Relaxed structures: Fd-3m Y2Ti2O7(110) on F-43m GaAs(110)

1 cell of Y2Ti2O7(110) on 3 of GaAs(110), with [1-10] along [1-1-2]; the film is strained by −2.9% and −2.9% in the plane and +2.5% along its normal. The learned potential PET-MAD placed the film on the substrate, for up to three pairs of terminations. DFT then relaxed up to 6 Å on each side of the interface, with the rest of the substrate held and the rest of the film rigid, and the same atoms of each slab alone.

The interface (36 As, 36 Ga, 84 O, 24 Ti and 24 Y atoms), relaxed in r2SCAN+rVV10:
204
Lattice="3.9949 5.6497 0 -7.9899 5.6497 0 0 0 60.48" pbc="T T F"
As -0.008 1.229 7.03
As -4.003 6.878 7.03
As -0.008 6.878 7.03
Ga -2.005 2.421 7.699
Ga -6 8.071 7.699
Ga -2.005 8.071 7.699
Ga -0.001 0.015 9.183
Ga -3.996 5.665 9.183
Ga -0.001 5.665 9.183
As -5.995 4.246 9.283
As -2 4.246 9.283
As 1.995 4.246 9.283
As -0.001 1.387 11.249
As -3.996 7.037 11.249
As -0.001 7.037 11.249
Ga -1.998 2.811 11.28
Ga -5.993 8.46 11.28
Ga -1.998 8.46 11.28
Ga 0 0 13.262
As -5.992 4.237 13.262
As -1.998 4.237 13.262
As 1.998 4.237 13.262
Ga -3.995 5.65 13.262
Ga 0 5.65 13.262
As 0 1.412 15.26
Ga -1.998 2.825 15.26
Ga 1.998 2.825 15.26
As -3.995 7.062 15.26
As 0 7.062 15.26
Ga -1.998 8.475 15.26
Ga 0 0 17.257
As -5.992 4.237 17.257
As -1.998 4.237 17.257
As 1.998 4.237 17.257
Ga -3.995 5.65 17.257
Ga 0 5.65 17.257
As 0 1.412 19.255
Ga -1.998 2.825 19.255
Ga 1.998 2.825 19.255
As -3.995 7.062 19.255
As 0 7.062 19.255
Ga -1.998 8.475 19.255
Ga 0 0 21.252
As -5.992 4.237 21.252
As -1.998 4.237 21.252
As 1.998 4.237 21.252
Ga -3.995 5.65 21.252
Ga 0 5.65 21.252
As 0 1.412 23.249
Ga -1.998 2.825 23.249
Ga 1.998 2.825 23.249
As -3.995 7.062 23.249
As 0 7.062 23.249
Ga -1.998 8.475 23.249
As -5.957 4.222 25.25
As -2.005 4.248 25.206
Ga -3.993 5.673 25.239
Ga -3.969 11.275 25.228
As 1.994 4.237 25.274
Ga 0.001 5.664 25.294
Ga -2.031 2.786 27.134
As 0.01 1.45 27.202
As -3.962 7.164 27.18
Ga 2.014 2.894 27.339
Ga -1.93 8.493 27.277
As 0.007 6.977 27.401
Ga -4.061 10.965 28.812
Ga -3.983 5.533 28.928
As -2.039 4.044 29.162
As -5.968 4.235 29.279
Ga 0.076 5.352 29.388
As 2.079 3.977 29.565
O -3.897 6.025 30.817
O -0.13 6.209 31.19
Y -3.816 2.905 31.314
O -1.978 7.949 31.442
Ti -2.176 6.16 31.538
O -2.029 4.26 32.038
O -2.113 1.76 32.524
Y -5.2 6.094 32.649
O 0.566 4.059 32.975
O -7.356 5.457 33.042
O -4.788 3.956 33.096
Ti 0.94 5.886 33.113
O -5.01 8.148 33.097
Ti -1.092 3.238 33.194
O -2.904 6.376 33.241
Y -2.984 8.785 33.225
O -0.296 6.635 34.159
O -0.19 2.204 34.646
O 2.055 5.516 34.586
Ti 0.038 0.301 34.712
O -1.932 4.01 34.67
Y 1.956 3.126 34.832
Ti -2.057 6.002 35.022
Y -4.159 3.382 35.08
O -6.165 6.38 35.23
O -2.189 7.875 35.307
O -3.856 9.787 35.304
O -3.722 5.567 35.571
Y -1 3.094 36.733
O -1.253 5.58 36.706
O -0.662 0.782 36.803
O -3.095 2.468 36.764
O 1.023 3.826 36.76
O -5.428 4.15 36.806
Ti -5.103 6.044 36.792
O -4.717 7.89 36.779
Ti -3.092 8.846 36.8
Y 1.082 5.968 36.892
O -3.875 5.551 38.282
O -6.198 6.455 38.286
O -2.223 7.884 38.284
O -3.858 9.773 38.282
Ti -0.042 0.352 38.609
Y -4.041 3.18 38.607
Y 1.953 3.178 38.609
Ti -2.042 6.004 38.606
O -0.225 2.232 38.935
O -1.86 4.124 38.934
O 2.118 5.552 38.934
O -0.207 6.457 38.932
O -2.691 2.225 40.436
Ti -1.044 3.179 40.433
O -5.002 3.859 40.435
O 0.601 4.136 40.433
O -7.4 5.556 40.434
Y -5.037 6.003 40.435
Ti 0.954 6.005 40.434
O -2.674 6.448 40.434
O -5.074 8.149 40.435
Y -3.041 8.826 40.435
O -0.226 2.234 41.936
O -1.861 4.124 41.934
O 2.118 5.551 41.935
O -0.206 6.455 41.938
Ti -0.044 0.354 42.258
Y -4.04 3.178 42.261
Y 1.952 3.18 42.26
Ti -2.04 6.001 42.262
O -3.874 5.552 42.587
O -6.2 6.457 42.585
O -2.223 7.881 42.588
O -3.858 9.774 42.586
O -0.676 0.799 44.087
O -3.077 2.499 44.087
Y -1.043 3.177 44.087
O 0.991 3.859 44.088
O -5.391 4.136 44.085
O -1.408 5.556 44.087
Ti -5.038 6.005 44.086
Y 0.955 6.003 44.088
O -4.689 7.874 44.088
Ti -3.042 8.829 44.086
O -3.875 5.551 45.587
O -6.198 6.455 45.591
O -2.223 7.884 45.589
O -3.858 9.773 45.587
Ti -0.042 0.352 45.914
Y -4.041 3.18 45.912
Y 1.953 3.178 45.914
Ti -2.042 6.004 45.911
O -0.225 2.232 46.24
O -1.86 4.124 46.239
O 2.118 5.552 46.239
O -0.207 6.457 46.237
O -2.676 2.216 47.73
Ti -1.102 3.223 47.724
O 0.605 4.133 47.705
Ti 0.892 6.045 47.724
O -2.648 6.435 47.729
O -5.035 8.119 47.711
O -4.945 3.818 47.792
O -7.33 5.505 47.78
Y -4.897 5.964 47.763
Y -2.958 8.709 47.768
O -0.216 2.192 49.185
O -1.808 4.125 49.242
O 2.161 5.553 49.187
O -0.192 6.407 49.242
Ti -0.052 0.36 49.43
Y 1.833 3.263 49.365
Y -4.027 3.173 49.754
O -3.829 5.507 49.947
Ti -1.961 5.946 49.86
O -6.152 6.56 49.949
O -2.164 7.855 49.95
O -3.936 9.691 49.947
O -0.656 0.789 51.32
O -2.968 2.421 51.439
Y -0.984 3.142 51.435
O 1.214 3.701 51.37
Ti -5.153 5.983 51.37
Y 1.012 5.961 51.431
Ti -3.055 8.946 51.368
O -5.367 4.121 51.5
O -1.219 5.424 51.476
O -4.132 7.484 51.885
O -6.211 6.385 52.861
O -3.787 9.81 52.86
Ti -0.225 0.485 53.047
Y -5.825 8.685 53.121
O -0.141 2.322 53.427
O 2.065 5.439 53.424

The strained slab of Fd-3m Y2Ti2O7(110) alone (84 O, 24 Ti and 24 Y atoms), relaxed in r2SCAN+rVV10:
132
Lattice="3.9949 5.6497 0 -7.9899 5.6497 0 0 0 35.84" pbc="T T F"
O -3.907 5.438 6.768
O -2.12 7.967 6.766
Y -3.799 3.022 7.058
Ti -2.203 6.13 7.135
O -1.778 4.155 7.337
O -0.199 6.387 7.337
O -2.117 1.832 8.296
O 0.647 4.115 8.698
O -7.186 5.416 8.716
Y -2.957 8.784 8.749
Ti -1.034 3.29 8.817
O -4.759 3.699 8.815
Y -4.956 5.956 8.752
Ti 0.863 5.975 8.817
O -4.943 8.067 8.753
O -2.634 6.434 8.865
O -0.15 2.209 10.242
O -1.922 4.042 10.234
O 2.178 5.502 10.242
O -0.141 6.561 10.234
Ti 0.058 0.294 10.337
Y 1.99 3.166 10.439
Ti -2.024 6.002 10.748
Y -4.133 3.256 10.814
O -6.165 6.416 10.944
O -3.793 9.77 10.944
O -3.812 5.551 10.997
O -2.196 7.838 10.998
Y -0.937 3.056 12.417
O 1.069 3.816 12.395
O -1.317 5.503 12.402
Y 1.117 5.96 12.421
O -0.629 0.78 12.451
O -3.015 2.466 12.472
O -5.369 4.13 12.473
Ti -5.075 6.04 12.457
O -4.66 7.866 12.455
Ti -3.077 8.866 12.456
O -3.853 5.548 13.942
O -6.177 6.451 13.946
O -2.202 7.88 13.944
O -3.837 9.77 13.942
Ti -0.021 0.348 14.269
Y -4.019 3.176 14.267
Y 1.974 3.174 14.269
Ti -2.021 6 14.266
O -0.204 2.228 14.595
O -1.839 4.121 14.594
O 2.14 5.548 14.594
O -0.186 6.454 14.592
O -2.67 2.221 16.096
Ti -1.023 3.176 16.093
O -4.981 3.855 16.095
O 0.623 4.132 16.093
O -7.379 5.552 16.094
Y -5.016 5.999 16.095
Ti 0.976 6.001 16.093
O -2.653 6.445 16.094
O -5.053 8.145 16.095
Y -3.019 8.823 16.095
O -0.204 2.231 17.596
O -1.84 4.12 17.594
O 2.139 5.548 17.595
O -0.185 6.451 17.598
Ti -0.023 0.351 17.918
Y -4.019 3.174 17.921
Y 1.973 3.176 17.92
Ti -2.018 5.998 17.921
O -3.853 5.548 18.247
O -6.178 6.454 18.245
O -2.201 7.878 18.248
O -3.836 9.77 18.246
O -0.655 0.795 19.747
O -3.055 2.495 19.747
Y -1.022 3.173 19.747
O 1.012 3.855 19.748
O -5.37 4.132 19.745
O -1.386 5.552 19.746
Ti -5.017 6.001 19.746
Y 0.977 5.999 19.747
O -4.667 7.871 19.748
Ti -3.02 8.825 19.745
O -3.853 5.548 21.247
O -2.202 7.88 21.248
O -3.837 9.77 21.247
O -6.177 6.451 21.251
Ti -0.021 0.348 21.574
Y -4.019 3.176 21.572
Y 1.974 3.174 21.573
Ti -2.021 6 21.57
O -0.204 2.228 21.9
O -1.839 4.121 21.898
O 2.14 5.548 21.899
O -0.186 6.454 21.897
O -2.655 2.212 23.39
Ti -1.081 3.22 23.384
O 0.627 4.129 23.365
O -7.308 5.502 23.439
Y -4.875 5.96 23.423
Ti 0.913 6.041 23.384
O -2.627 6.431 23.389
O -5.013 8.115 23.371
Y -2.936 8.705 23.428
O -4.923 3.814 23.452
O -0.195 2.189 24.845
O 2.182 5.55 24.847
O -1.786 4.122 24.902
O -0.17 6.404 24.902
Y 1.855 3.259 25.025
Ti -0.03 0.356 25.09
Y -4.005 3.169 25.414
Ti -1.94 5.943 25.52
O -3.807 5.503 25.607
O -6.13 6.556 25.608
O -2.142 7.852 25.61
O -3.914 9.687 25.607
O -0.635 0.785 26.98
O 1.235 3.697 27.03
Ti -5.132 5.979 27.03
Ti -3.034 8.943 27.028
O -2.946 2.417 27.099
Y -0.962 3.138 27.095
O -1.198 5.42 27.136
Y 1.034 5.957 27.091
O -5.345 4.117 27.16
O -4.11 7.481 27.545
O -6.19 6.382 28.521
O -3.765 9.806 28.52
Ti -0.203 0.481 28.707
Y -5.803 8.682 28.781
O -0.12 2.319 29.087
O 2.086 5.436 29.084
